Relaxed structures from a DFT study of gaseous HOI; name: hypoiodous acid

They can include metastable forms and fragments. An ion may have rearranged or come apart. Learned potentials proposed many of the starting structures.

The neutral form of OHI (1 H, 1 I and 1 O atoms, singlet), relaxed in ωB97X-D3(BJ):
3
pbc="F F F"
O 0.432 0.352 -0.328
H 0.955 -0.404 -0.038
I -1.387 0.052 0.366

The cation of OHI (1 H, 1 I and 1 O atoms, charge +1, doublet), relaxed in ωB97X-D3(BJ):
3
pbc="F F F"
O 0.353 0.335 -0.329
H 0.996 -0.352 -0.065
I -1.349 0.016 0.393

The anion of OHI (1 H, 1 I and 1 O atoms, charge -1, doublet), relaxed in ωB97X-D3(BJ):
3
pbc="F F F"
O 0.661 0.436 -0.488
H 0.981 -0.364 -0.052
I -1.642 -0.073 0.54
